Relaxed structures from a DFT study of the reaction Si-O + H2O → Si-OH + H-O of one molecule with one Si-O bond in amorphous ZrSiO4

They can include metastable forms, forms that only their symmetry keeps from distorting, and reference structures, such as a clean host or a free molecule. Many lattices were held, and may come from another functional. Learned potentials proposed many of the starting structures, and made any amorphous part.

A cell of the film with the gas or its products, at a minimum along the reaction's path (2 H, 73 O, 18 Si and 18 Zr atoms), relaxed in r2SCAN+rVV10:
111
Lattice="11.0825 0.2648 -0.0684 0.2659 10.9718 -0.0419 -0.0773 -0.031 11.6373" pbc="T T T"
Zr 0.29 10.797 0.014
O 0.753 8.131 0.399
O 9.787 4.063 0.734
O 4.645 3.505 0.77
O 1.291 5.086 0.872
Si 6.384 6.323 0.982
O 6.349 8.004 1.177
O 2.257 10.052 1.163
O 9.893 10.77 1.329
O 4.333 0.495 1.446
O 0.654 1.596 1.379
O 7.788 5.706 1.408
Zr 3.247 4.697 1.546
O 2.929 7.385 1.508
Si 1.764 8.516 1.591
Zr 5.785 2.006 1.688
O 7.483 3.077 1.653
Si 8.542 4.289 1.742
O 5.167 5.889 2.005
Si 3.444 10.7 2.127
O 2.388 3.176 2.513
O 7.057 0.277 2.584
Si 8.957 11.092 2.576
Si 1.429 1.93 2.805
O 0.983 8.777 2.958
O 3.763 9.358 3.036
Zr 4.378 7.4 3.183
O 2.362 0.63 3.277
O 9.135 4.564 3.25
O 9.234 1.445 3.379
O 5.179 2.597 3.442
O 3.054 5.703 3.457
O 9.857 7.172 3.721
O 8.993 9.831 3.692
O 0.581 4.862 3.766
Si 10.119 5.597 4
O 0.472 2.096 4.101
O 6.087 8.176 4.238
O 5.175 10.882 4.35
Zr 10.81 8.831 4.367
Si 1.807 5.612 4.499
Zr 7.009 10.145 4.472
Si 10.234 1.614 4.627
O 1.089 7.01 4.994
O 3.674 7.672 5.098
O 10.882 11.089 5.144
Zr 4.927 1.808 5.221
Zr 3.49 9.89 5.188
O 6.95 0.992 5.534
O 10.03 5.396 5.625
O 5.273 5.471 5.717
O 1.645 9.281 5.78
O 9.617 2.426 5.869
O 3.238 2.931 5.882
O 2.343 5.235 5.993
Zr 5.621 7.322 6.157
O 3.388 0.664 6.322
O 7.729 4.43 6.431
O 10.071 8.868 6.428
H 1.266 4.056 6.546
O 8.099 7.014 6.46
O 7.352 9.376 6.454
O 4.737 9.231 6.617
H 0.139 2.89 6.704
Si 8.818 5.539 6.662
Zr 7.758 2.502 6.801
O 5.691 2.909 6.778
Zr 2.06 7.32 6.813
O 1.023 3.209 7.006
Zr 4.199 4.435 7.019
Si 8.601 8.501 7.003
Si 2.492 1.939 7.086
Zr 0.318 10.407 7.206
O 1.272 0.896 7.491
O 3.73 6.585 7.675
O 0.78 6.306 7.987
O 9.408 5.533 8.177
O 6.011 7.486 8.16
O 1.516 8.936 8.209
O 9.626 0.474 8.262
O 3.261 2.626 8.381
Zr 5.663 9.521 8.406
O 8.566 2.759 8.611
O 8.626 8.608 8.608
O 6.428 0.179 8.924
Si 10.732 6.032 8.901
O 4.824 4.641 9
O 3.858 10 8.996
Si 9.258 1.555 9.432
Si 2.485 9.33 9.487
Zr 4.671 6.609 9.704
O 10.428 7.282 9.964
O 0.359 4.787 10.056
O 2.828 7.826 10.126
Si 9.375 8.563 10.06
Zr 4.029 3.222 10.328
O 5.599 8.531 10.333
O 1.663 10.382 10.348
Si 6.641 0.684 10.447
O 10.574 1.846 10.417
O 10.161 9.899 10.374
O 8.178 1.145 10.58
O 5.575 1.828 10.849
O 3.289 5.427 10.992
O 2.271 2.889 11.108
O 5.964 5.978 11.093
Zr 1.447 6.442 11.107
O 8.19 8.257 11.116
Si 6.71 8.834 11.478
O 6.765 10.454 11.525
Zr 0.352 3.253 11.595

A cell of the film with the gas or its products, at a minimum along the reaction's path (2 H, 73 O, 18 Si and 18 Zr atoms), relaxed in r2SCAN+rVV10:
111
Lattice="11.0825 0.2648 -0.0684 0.2659 10.9718 -0.0419 -0.0773 -0.031 11.6373" pbc="T T T"
Zr 0.275 10.763 -0.024
Zr 0.474 3.27 0.058
O 0.836 8.027 0.323
O 4.575 3.537 0.795
O 9.809 3.977 0.839
O 1.299 5.159 0.766
Si 6.385 6.313 0.991
O 6.391 7.991 1.159
O 2.27 9.969 1.175
O 9.868 10.727 1.301
O 4.334 0.441 1.449
O 0.634 1.475 1.367
O 7.797 5.675 1.355
Zr 3.185 4.8 1.526
Si 1.796 8.412 1.55
O 3.014 7.331 1.562
Zr 5.737 2.003 1.655
O 7.433 3.068 1.673
Si 8.517 4.26 1.757
O 5.193 5.885 2.051
Si 3.434 10.658 2.135
O 2.22 3.214 2.343
Si 8.948 11.092 2.547
O 7.045 0.275 2.578
Si 1.396 1.904 2.768
O 0.978 8.639 2.909
O 3.76 9.333 3.08
Zr 4.368 7.357 3.233
O 2.377 0.649 3.258
O 9.24 1.452 3.325
O 9.052 4.592 3.277
O 5.083 2.613 3.404
O 2.999 5.666 3.516
O 9.837 7.214 3.687
O 8.994 9.85 3.693
O 0.519 4.892 3.769
Si 10.057 5.634 3.976
O 0.456 2.119 4.067
O 6.053 8.187 4.291
Zr 10.814 8.845 4.335
O 5.175 10.881 4.336
Zr 7.017 10.152 4.469
Si 10.207 1.663 4.595
Si 1.741 5.591 4.555
O 1.045 7.002 5.086
O 3.627 7.645 5.138
O 10.858 11.139 5.133
Zr 4.932 1.81 5.165
Zr 3.567 9.812 5.205
O 6.93 1.071 5.468
O 9.94 5.468 5.595
O 5.155 5.417 5.653
O 1.672 9.334 5.734
O 9.522 2.486 5.795
O 3.123 2.814 5.929
O 2.23 5.174 6.063
Zr 5.602 7.23 6.193
O 8.04 7.129 6.372
O 10.121 8.89 6.434
O 3.626 0.524 6.481
O 7.637 4.529 6.453
O 7.424 9.528 6.47
Si 8.73 5.649 6.621
O 4.789 9.135 6.642
O 5.638 2.93 6.727
Zr 7.715 2.577 6.757
Zr 2.07 7.337 6.856
H 0.939 4.369 6.95
Zr 4.119 4.401 7.009
Si 8.625 8.575 6.99
Si 2.743 1.737 7.15
H 10.789 3.651 7.144
Zr 0.38 10.491 7.145
O 1.253 1.139 7.302
O 0.322 4.016 7.646
O 3.772 6.587 7.613
O 9.337 5.731 8.111
O 6.048 7.436 8.163
O 1.601 9.029 8.159
O 9.738 0.481 8.27
O 1.053 6.301 8.332
O 3.335 2.555 8.419
Zr 5.731 9.515 8.405
O 8.628 2.761 8.542
O 8.611 8.624 8.596
Si 10.803 5.745 8.757
O 6.397 0.234 8.923
O 4.816 4.636 8.945
O 3.926 10.03 8.999
Si 9.306 1.577 9.412
Si 2.548 9.362 9.483
Zr 4.694 6.599 9.683
O 10.431 7.157 9.884
Si 9.422 8.446 10.021
O 0.199 4.629 10.12
O 2.878 7.842 10.081
O 5.648 8.515 10.311
O 1.709 10.398 10.346
O 10.59 1.837 10.434
Zr 4.027 3.262 10.373
O 10.207 9.793 10.361
Si 6.661 0.693 10.452
O 8.202 1.155 10.529
Zr 1.376 6.414 10.847
O 5.613 1.838 10.927
O 3.265 5.394 10.893
O 2.269 2.835 11.039
O 5.907 5.944 11.117
O 8.226 8.189 11.088
Si 6.769 8.806 11.456
O 6.827 10.429 11.496

A cell of the film after the reaction (2 H, 73 O, 18 Si and 18 Zr atoms), relaxed in r2SCAN+rVV10:
111
Lattice="11.0825 0.2648 -0.0684 0.2659 10.9718 -0.0419 -0.0773 -0.031 11.6373" pbc="T T T"
Zr 11.334 11.08 -0.039
O 0.731 8.084 0.446
O 9.791 4.089 0.693
O 4.613 3.512 0.784
O 1.308 5.066 0.872
Si 6.378 6.343 1.005
O 6.345 8.025 1.204
O 2.223 10.045 1.207
O 0.639 1.597 1.357
O 7.778 5.708 1.421
O 9.882 10.719 1.356
O 4.309 0.504 1.456
O 2.934 7.398 1.54
Zr 5.815 1.986 1.637
O 7.512 3.064 1.587
Zr 3.252 4.729 1.592
Si 1.745 8.506 1.623
Si 8.551 4.291 1.712
O 5.164 5.913 2.036
Si 3.42 10.71 2.139
O 2.373 3.176 2.494
O 7.046 0.235 2.587
Si 8.945 11.055 2.598
Si 1.402 1.938 2.788
O 0.985 8.767 3.005
O 3.75 9.387 3.072
O 9.169 4.539 3.216
Zr 4.367 7.43 3.219
O 2.334 0.647 3.282
O 9.211 1.408 3.395
O 5.335 2.586 3.397
O 3.043 5.741 3.502
O 9.871 7.145 3.695
O 8.981 9.815 3.735
O 0.607 4.855 3.83
O 0.415 2.113 4.049
Si 10.127 5.568 4.004
O 6.071 8.213 4.252
Zr 10.772 8.798 4.375
O 5.132 10.919 4.393
Zr 6.978 10.167 4.489
Si 10.209 1.625 4.638
Si 1.81 5.636 4.569
O 1.062 7.025 5.045
O 3.66 7.753 5.132
Zr 4.948 1.859 5.171
Zr 3.43 9.951 5.2
O 10.909 11.135 5.215
O 3.491 3.299 5.332
H 2.52 3.171 5.411
O 6.955 0.993 5.537
O 9.979 5.399 5.619
O 5.327 5.563 5.761
O 9.565 2.448 5.855
O 1.633 9.305 5.878
O 2.4 5.337 6.054
Zr 5.595 7.423 6.194
O 3.196 0.872 6.252
O 10.034 8.859 6.433
O 7.693 4.424 6.46
O 8.06 7.01 6.476
O 7.322 9.369 6.458
H 0.387 2.744 6.561
O 1.35 2.853 6.638
O 4.714 9.379 6.63
Si 8.784 5.534 6.668
Zr 7.741 2.5 6.818
O 5.646 2.913 6.768
Zr 2.039 7.337 6.861
Zr 4.189 4.507 6.968
Si 8.563 8.49 7.016
Zr 0.233 10.347 7.274
Si 2.312 1.735 7.382
O 3.76 6.687 7.69
O 1.262 0.673 7.979
O 0.776 6.307 8.038
O 9.528 0.497 8.244
O 9.387 5.541 8.178
O 6.007 7.576 8.196
O 3.298 2.616 8.329
O 1.406 8.887 8.303
Zr 5.599 9.573 8.449
O 8.527 2.79 8.643
O 8.627 8.608 8.615
O 6.409 0.208 8.934
Si 10.704 6.031 8.917
O 4.78 4.681 8.984
O 3.774 10.007 9.002
Si 9.224 1.576 9.439
Si 2.423 9.315 9.527
Zr 4.652 6.636 9.724
O 10.387 7.264 9.999
O 0.334 4.777 10.063
Si 9.354 8.563 10.074
O 2.809 7.815 10.156
Zr 4.025 3.274 10.344
O 10.555 1.845 10.405
O 5.542 8.573 10.38
O 10.155 9.897 10.368
Si 6.629 0.708 10.454
O 1.651 10.342 10.452
O 8.17 1.143 10.603
O 5.574 1.863 10.849
O 2.25 2.851 11.004
O 3.288 5.424 11.014
O 5.951 6.005 11.113
Zr 1.425 6.433 11.112
O 8.154 8.291 11.12
Si 6.679 8.864 11.503
O 6.734 10.489 11.543
Zr 0.356 3.248 11.578

A cell of the film with the gas or its products, at a minimum along the reaction's path (2 H, 73 O, 18 Si and 18 Zr atoms), relaxed in r2SCAN+rVV10:
111
Lattice="11.027 0.1144 0.3811 0.112 11.259 0.0168 0.3667 0.0094 11.611" pbc="T T T"
Zr 6.805 9.548 0.269
Zr 9.717 7.718 0.591
Zr 1.819 8.043 0.551
O 3.095 1.876 0.799
O 6.335 1.691 0.921
O 2.189 4.18 0.963
O 4.916 10.039 0.995
Zr 10.19 1.593 1.114
Si 8.959 4.372 1.093
O 9.955 5.679 1.11
O 3.798 7.184 1.066
Zr 3.362 11.034 1.421
O 7.489 4.943 1.47
O 7.883 8.304 1.479
O 0.162 0.103 1.849
O 1.162 6.59 1.768
O 10.97 8.936 1.84
O 9.991 3.493 2.066
O 7.096 10.617 2.093
Si 6.992 0.967 2.183
O 2.64 9.324 2.201
Zr 0.547 4.826 2.261
O 8.55 1.367 2.489
O 5.133 4.348 2.469
Zr 3.452 3.27 2.593
Si 6.423 5.331 2.662
O 5.944 6.888 2.764
O 4.037 1.12 2.905
Zr 4.221 8.098 2.882
O 1.329 2.799 3.015
Si 10.899 10.069 2.996
O 9.322 10.113 3.441
O 2.448 4.927 3.508
Zr 7.543 8.856 3.562
O 6.465 1.369 3.716
O 8.871 7.312 3.681
O 5.356 9.382 3.855
O 7.372 5.069 3.997
O 0.651 9.706 4.035
Si 4.905 1.363 4.262
O 10.136 5.09 4.315
O 3.195 7.359 4.35
Si 0.866 2.125 4.444
Zr 8.705 0.597 4.52
Si 8.697 5.925 4.451
O 10.475 1.489 4.623
O 4.421 2.87 4.642
Si 2.708 5.89 4.789
O 2.12 1.192 4.887
O 7.389 10.423 5.154
O 6.86 7.96 5.369
O 4.666 0.378 5.493
O 1.238 6.035 5.529
O 0.698 3.264 5.598
O 3.825 5.279 5.76
Zr 5.624 9.613 5.949
Si 11.246 9.892 5.997
O 8.674 6.028 6.091
O 9.75 10.509 6.051
O 8.198 1.39 6.3
Zr 10.431 4.785 6.501
O 1.109 10.755 6.523
Zr 2.731 0.33 6.558
Zr 4.672 3.764 6.64
O 11.261 8.426 6.674
O 3.667 9.765 6.696
O 6.585 3.312 6.825
Si 0.947 6.995 6.88
Zr 7.327 7.26 7.257
Si 7.928 2.6 7.356
O 9.17 3.611 7.433
O 3.507 2.243 7.507
O 5.45 8.076 7.475
O 2.345 7.15 7.596
Zr 8.429 10.825 7.59
O 6.315 10.877 7.695
O 8.215 8.842 7.847
O 10.881 6.129 7.971
O 4.846 4.694 8.379
Zr 3.606 8.456 8.42
O 7.877 1.653 8.693
O 7.088 6.011 8.868
O 1.938 9.505 8.935
O 9.849 10.921 8.932
O 2.433 0.723 9.129
Si 3.562 1.917 9.114
Si 5.743 11.042 9.227
O 4.59 9.999 9.448
O 5.027 1.314 9.471
Si 5.977 4.999 9.5
H 9.952 6.484 9.637
H 8.403 6.475 9.967
Si 1.957 10.669 9.996
O 3.169 3.124 10.092
O 6.683 3.665 10.056
O 7.001 11.011 10.285
O 9.298 6.649 10.356
O 3.589 7.633 10.365
Si 9.965 10.78 10.502
O 0.461 11.013 10.567
Zr 7.564 2.084 10.713
O 5.26 5.617 10.82
O 0.753 7.688 10.858
O 6.224 8.019 11.082
O 9.305 9.43 11.096
Si 4.889 7.124 11.215
O 9.165 0.737 11.368
O 1.031 2.342 11.383
O 2.686 10.335 11.404
O 9.114 3.257 11.543
Si 2.51 2.911 11.569

A cell of the film with the gas or its products, at a minimum along the reaction's path (2 H, 73 O, 18 Si and 18 Zr atoms), relaxed in r2SCAN+rVV10:
111
Lattice="11.027 0.1144 0.3811 0.112 11.259 0.0168 0.3667 0.0094 11.611" pbc="T T T"
Zr 6.822 9.585 0.307
Zr 1.858 8.065 0.562
Zr 9.744 7.805 0.686
O 3.115 1.91 0.8
Si 8.944 4.783 0.769
O 6.368 1.794 0.929
O 2.149 4.191 0.93
O 4.952 10.18 0.925
O 3.84 7.234 1.042
Zr 10.234 1.633 1.051
O 7.418 4.855 1.34
Zr 3.374 11.072 1.433
O 10.034 3.679 1.539
O 9.84 5.967 1.638
O 7.876 8.374 1.553
O 0.19 0.175 1.837
O 1.27 6.612 1.782
O 11.024 8.986 1.89
O 7.146 10.721 2.089
Si 7.048 1.066 2.174
Zr 0.492 4.885 2.228
O 2.713 9.339 2.207
O 5.122 4.312 2.429
O 8.607 1.496 2.462
Zr 3.429 3.298 2.581
Si 6.431 5.288 2.566
O 5.931 6.835 2.708
O 4.079 1.167 2.893
Zr 4.263 8.067 2.891
O 1.236 2.844 2.968
Si 10.933 10.152 3.01
O 9.352 10.189 3.44
O 2.456 4.926 3.498
Zr 7.577 8.905 3.619
O 6.52 1.43 3.72
O 8.879 7.389 3.822
O 5.402 9.385 3.826
O 7.404 5.064 3.887
O 0.695 9.805 4.042
Si 4.949 1.407 4.247
O 10.114 5.06 4.308
Si 0.853 2.18 4.423
Si 8.686 5.92 4.424
O 3.228 7.36 4.362
Zr 8.705 0.662 4.503
O 10.46 1.542 4.627
O 4.451 2.897 4.66
O 2.122 1.244 4.832
Si 2.686 5.902 4.772
O 7.411 10.444 5.193
O 4.687 0.383 5.447
O 6.817 7.968 5.391
O 1.199 6.091 5.452
O 0.712 3.296 5.6
O 3.758 5.275 5.779
Zr 5.619 9.607 5.956
Si 11.268 9.964 5.999
O 9.775 10.586 6.04
O 8.603 5.964 6.072
O 8.181 1.449 6.269
Zr 2.765 0.38 6.501
Zr 10.405 4.798 6.49
O 1.134 10.82 6.533
Zr 4.672 3.804 6.643
O 11.257 8.49 6.649
O 3.668 9.797 6.694
O 6.598 3.384 6.841
Si 0.915 7.029 6.821
Si 7.93 2.639 7.348
Zr 7.33 7.25 7.278
O 3.574 2.226 7.521
O 9.197 3.61 7.52
O 2.313 7.179 7.544
O 5.446 8.076 7.507
Zr 8.415 10.839 7.542
O 6.293 10.879 7.688
O 8.21 8.865 7.811
O 10.858 6.153 7.889
O 4.824 4.81 8.34
Zr 3.57 8.455 8.405
O 7.852 1.646 8.652
O 7.152 5.971 8.87
O 9.819 10.938 8.913
O 1.919 9.513 8.966
O 2.454 0.733 9.15
Si 3.594 1.907 9.13
Si 5.73 11.001 9.22
O 4.563 9.991 9.45
O 5.062 1.295 9.522
Si 5.968 5.03 9.468
O 6.552 3.619 9.982
Si 1.942 10.69 10.013
O 3.236 3.145 10.081
H 9.424 3.724 10.278
O 3.604 7.638 10.344
O 7 11.013 10.269
H 8.676 5.968 10.37
Si 9.929 10.836 10.484
Zr 7.338 1.993 10.618
O 5.306 5.657 10.81
O 0.753 7.685 10.913
O 11.456 11.158 10.947
O 9.04 3.471 11.137
O 9.303 6.008 11.121
O 6.245 8.077 11.079
O 9.292 9.479 11.112
Si 4.921 7.163 11.191
O 9.137 0.844 11.314
O 1.106 2.265 11.272
O 2.664 10.364 11.426
Si 2.534 2.925 11.541

A cell of the film after the reaction (2 H, 73 O, 18 Si and 18 Zr atoms), relaxed in r2SCAN+rVV10:
111
Lattice="11.027 0.1144 0.3811 0.112 11.259 0.0168 0.3667 0.0094 11.611" pbc="T T T"
Zr 6.822 9.586 0.303
Zr 1.86 8.066 0.562
Zr 9.743 7.806 0.673
O 3.102 1.908 0.797
Si 8.953 4.783 0.786
O 6.36 1.793 0.925
O 2.148 4.194 0.931
O 4.952 10.187 0.912
Zr 10.218 1.644 1.045
O 3.843 7.235 1.042
O 7.424 4.857 1.348
Zr 3.374 11.073 1.429
O 7.877 8.375 1.548
O 10.04 3.686 1.563
O 9.848 5.976 1.643
O 0.173 0.179 1.827
O 1.28 6.62 1.793
O 11.02 8.987 1.882
O 7.141 10.721 2.086
Si 7.039 1.066 2.172
Zr 0.499 4.894 2.237
O 2.717 9.34 2.206
O 5.125 4.314 2.431
O 8.598 1.5 2.458
Zr 3.429 3.3 2.58
Si 6.433 5.291 2.573
O 5.935 6.838 2.713
O 4.075 1.168 2.889
Zr 4.26 8.065 2.894
O 1.244 2.851 2.975
Si 10.925 10.154 3.001
O 9.345 10.189 3.434
O 2.466 4.931 3.501
Zr 7.573 8.903 3.615
O 6.514 1.43 3.719
O 8.876 7.391 3.826
O 5.398 9.385 3.824
O 7.405 5.065 3.894
O 0.69 9.809 4.031
Si 4.943 1.405 4.245
O 10.117 5.065 4.315
Si 0.853 2.18 4.424
Si 8.687 5.922 4.43
O 3.23 7.364 4.371
Zr 8.704 0.663 4.498
O 10.459 1.545 4.62
O 4.444 2.895 4.658
O 2.119 1.238 4.832
Si 2.695 5.902 4.778
O 7.408 10.445 5.19
O 4.682 0.382 5.445
O 6.815 7.969 5.392
O 1.208 6.083 5.459
O 0.711 3.291 5.605
O 3.773 5.279 5.782
Zr 5.616 9.609 5.955
Si 11.266 9.961 5.99
O 9.773 10.584 6.032
O 8.604 5.967 6.077
O 8.185 1.452 6.265
Zr 2.76 0.376 6.501
Zr 10.408 4.799 6.493
O 1.13 10.814 6.529
Zr 4.673 3.796 6.642
O 11.257 8.486 6.635
O 3.666 9.796 6.693
O 6.6 3.384 6.836
Si 0.917 7.03 6.821
Si 7.933 2.64 7.345
Zr 7.332 7.255 7.278
O 3.568 2.223 7.519
O 9.198 3.61 7.518
O 2.313 7.183 7.545
O 5.446 8.083 7.508
Zr 8.414 10.841 7.536
O 6.292 10.883 7.685
O 8.212 8.87 7.815
O 10.859 6.157 7.89
O 4.821 4.786 8.349
Zr 3.571 8.458 8.406
O 7.853 1.647 8.649
O 7.141 5.973 8.861
O 9.82 10.941 8.906
O 1.918 9.514 8.964
Si 3.591 1.91 9.13
O 2.453 0.734 9.155
Si 5.728 11.007 9.216
O 4.559 9.999 9.448
O 5.063 1.302 9.52
Si 5.968 5.027 9.47
O 6.572 3.626 9.99
Si 1.939 10.691 10.012
O 3.231 3.147 10.082
H 9.471 3.679 10.317
O 3.607 7.64 10.344
O 6.998 11.016 10.264
H 8.689 5.941 10.369
Si 9.928 10.834 10.477
Zr 7.337 1.987 10.617
O 5.304 5.656 10.809
O 0.758 7.678 10.912
O 11.453 11.162 10.94
O 9.313 5.99 11.123
O 6.247 8.076 11.076
O 9.293 9.473 11.099
O 9.057 3.447 11.169
Si 4.923 7.163 11.191
O 9.13 0.836 11.31
O 1.092 2.28 11.268
O 2.657 10.36 11.427
Si 2.525 2.928 11.541

A cell of the film with the gas or its products, at a minimum along the reaction's path (2 H, 73 O, 18 Si and 18 Zr atoms), relaxed in r2SCAN+rVV10:
111
Lattice="11.0825 0.2648 -0.0684 0.2659 10.9718 -0.0419 -0.0773 -0.031 11.6373" pbc="T T T"
Zr 11.336 11.046 -0.093
Zr 0.426 3.295 -0.012
O 0.674 8.286 0.414
O 4.687 3.457 0.745
O 9.775 4.075 0.719
O 1.217 5.1 0.882
Si 6.338 6.25 0.906
O 6.296 7.927 1.124
O 2.238 10.136 1.131
O 9.86 10.747 1.283
O 4.324 0.521 1.417
O 0.625 1.605 1.361
Zr 3.226 4.628 1.444
O 7.742 5.667 1.368
O 2.817 7.453 1.467
Si 1.711 8.631 1.601
Zr 5.805 1.99 1.709
O 7.501 3.046 1.66
Si 8.529 4.281 1.732
O 5.108 5.841 1.924
Si 3.437 10.738 2.109
O 2.362 3.159 2.49
Si 8.949 11.08 2.542
O 7.047 0.27 2.567
Si 1.394 1.928 2.802
O 0.954 8.905 2.972
O 3.75 9.352 2.959
Zr 4.34 7.373 3.081
O 9.092 4.577 3.242
O 2.352 0.643 3.279
O 9.247 1.433 3.311
O 3.002 5.701 3.333
O 5.152 2.599 3.458
O 0.532 4.873 3.708
O 9.819 7.177 3.723
O 8.978 9.832 3.67
Si 10.086 5.597 3.998
O 0.432 2.129 4.082
O 6.085 8.162 4.17
O 5.156 10.864 4.271
Si 1.78 5.61 4.411
Zr 10.774 8.833 4.353
Zr 6.985 10.13 4.437
Si 10.191 1.647 4.597
O 1.078 7.022 4.917
O 3.669 7.624 4.995
Zr 3.527 9.777 5.116
O 10.874 11.129 5.125
Zr 4.914 1.776 5.215
O 6.874 0.985 5.526
O 10.006 5.382 5.62
O 5.159 5.439 5.733
O 1.671 9.296 5.746
O 9.44 2.42 5.774
O 2.354 5.229 5.872
O 3.157 2.735 6.136
Zr 5.692 7.252 6.079
O 3.606 0.428 6.416
O 8.118 7.034 6.426
O 10.07 8.925 6.401
O 7.346 9.38 6.429
O 7.667 4.489 6.463
O 4.75 9.068 6.551
O 5.63 2.93 6.748
Si 8.812 5.546 6.674
Zr 7.696 2.541 6.778
Zr 2.021 7.303 6.758
Zr 4.053 4.423 7.03
Si 8.609 8.525 6.972
Zr 0.349 10.479 7.147
Si 2.808 1.577 7.296
H 1.39 4.29 7.295
O 1.296 1.035 7.42
O 3.588 6.517 7.742
O 0.634 6.366 7.857
O 1.922 3.88 8.004
O 5.957 7.402 8.11
O 9.693 0.509 8.236
O 9.37 5.544 8.205
O 1.467 8.957 8.151
Zr 5.633 9.444 8.355
O 8.495 2.735 8.604
O 8.627 8.576 8.577
O 3.568 1.94 8.678
H 1.507 4.12 8.862
Si 10.704 6.087 8.891
O 3.822 9.931 8.913
O 6.699 11.031 8.922
O 4.636 4.52 9.041
Si 9.269 1.571 9.404
Si 2.429 9.331 9.436
Zr 4.563 6.56 9.701
O 0.411 4.829 9.993
O 10.438 7.299 9.988
Si 9.349 8.555 10.04
O 2.739 7.849 10.106
Zr 4.123 2.988 10.327
O 5.558 8.482 10.293
O 10.118 9.9 10.334
O 1.634 10.419 10.283
O 10.58 1.9 10.386
Si 6.709 0.573 10.469
O 8.236 1.069 10.559
O 5.696 1.737 10.936
O 5.948 5.91 11.011
O 3.249 5.595 11.103
O 8.165 8.174 11.069
O 2.315 3.024 11.15
Zr 1.415 6.537 11.213
Si 6.685 8.749 11.435
O 6.809 10.355 11.545

A cell of the film after the reaction (2 H, 73 O, 18 Si and 18 Zr atoms), relaxed in r2SCAN+rVV10:
111
Lattice="11.0825 0.2648 -0.0684 0.2659 10.9718 -0.0419 -0.0773 -0.031 11.6373" pbc="T T T"
Zr 0.263 10.816 -0.034
O 0.734 8.172 0.323
O 4.562 3.522 0.715
O 9.716 4.08 0.715
O 1.224 5.14 0.79
Si 6.319 6.317 0.944
O 6.28 7.997 1.129
O 2.185 10.094 1.142
O 0.583 1.621 1.343
O 9.847 10.763 1.264
O 4.268 0.52 1.424
O 7.732 5.735 1.38
O 2.899 7.425 1.441
Zr 3.171 4.74 1.489
Si 1.718 8.54 1.543
Zr 5.712 2.036 1.67
O 7.401 3.119 1.655
Si 8.475 4.319 1.728
O 5.099 5.894 1.968
Si 3.372 10.74 2.111
O 7.016 0.312 2.548
O 2.301 3.226 2.451
Si 8.922 11.116 2.516
Si 1.35 1.978 2.773
O 0.915 8.76 2.901
O 3.686 9.383 3.001
Zr 4.315 7.423 3.137
O 2.291 0.685 3.248
O 9.065 4.614 3.227
O 9.225 1.477 3.269
O 5.06 2.61 3.428
O 2.963 5.76 3.389
O 0.507 4.934 3.697
O 9.786 7.231 3.725
O 8.956 9.889 3.67
Si 10.052 5.648 3.974
O 0.393 2.196 4.055
O 6.046 8.232 4.192
Zr 10.768 8.884 4.343
O 5.11 10.9 4.304
Zr 6.964 10.205 4.438
Si 1.731 5.647 4.461
Si 10.153 1.709 4.567
O 1.019 7.048 4.978
O 3.626 7.71 5.056
O 10.851 11.204 5.117
Zr 4.831 1.815 5.21
Zr 3.476 9.884 5.17
O 6.83 1.031 5.519
O 9.967 5.417 5.589
O 5.165 5.53 5.577
O 9.381 2.481 5.731
O 1.589 9.341 5.705
O 2.326 5.289 5.919
O 3.169 2.861 6.071
Zr 5.62 7.327 6.076
O 3.356 0.583 6.37
O 7.613 4.547 6.446
O 8.101 7.1 6.395
O 10.059 8.972 6.422
O 7.319 9.438 6.455
Si 8.766 5.6 6.622
O 4.718 9.192 6.619
O 5.593 2.987 6.71
Zr 7.656 2.596 6.754
Zr 2.019 7.357 6.764
Zr 4.084 4.539 6.936
Si 8.595 8.574 6.974
Zr 0.353 10.564 7.137
Si 2.655 1.87 7.344
O 1.167 1.216 7.464
O 3.678 6.605 7.649
O 0.739 6.397 7.99
O 9.352 5.592 8.137
O 6.012 7.403 8.093
O 1.582 9.064 8.12
O 9.644 0.496 8.225
O 2.437 3.473 8.267
Zr 5.748 9.445 8.351
H 1.553 3.812 8.47
O 8.485 2.751 8.572
O 8.561 8.639 8.591
O 3.665 1.595 8.715
O 6.363 0.17 8.931
H 3.779 0.621 8.908
O 4.766 4.58 8.937
Si 10.676 6.073 8.861
O 3.924 10.021 9.008
Si 9.215 1.567 9.386
Si 2.508 9.373 9.449
Zr 4.649 6.559 9.644
O 0.32 4.774 9.955
O 10.372 7.288 9.954
Si 9.339 8.587 10.038
O 2.817 7.857 10.06
Zr 3.958 3.184 10.302
O 5.617 8.485 10.263
O 10.155 9.911 10.316
O 1.679 10.433 10.302
Si 6.605 0.679 10.447
O 10.527 1.879 10.378
O 8.155 1.113 10.539
O 5.57 1.834 10.896
O 3.234 5.451 10.932
Zr 1.418 6.486 11.02
O 2.197 2.891 11.085
O 5.915 5.941 11.059
O 8.175 8.277 11.111
Si 6.678 8.824 11.447
O 6.713 10.439 11.511
Zr 0.282 3.279 11.582
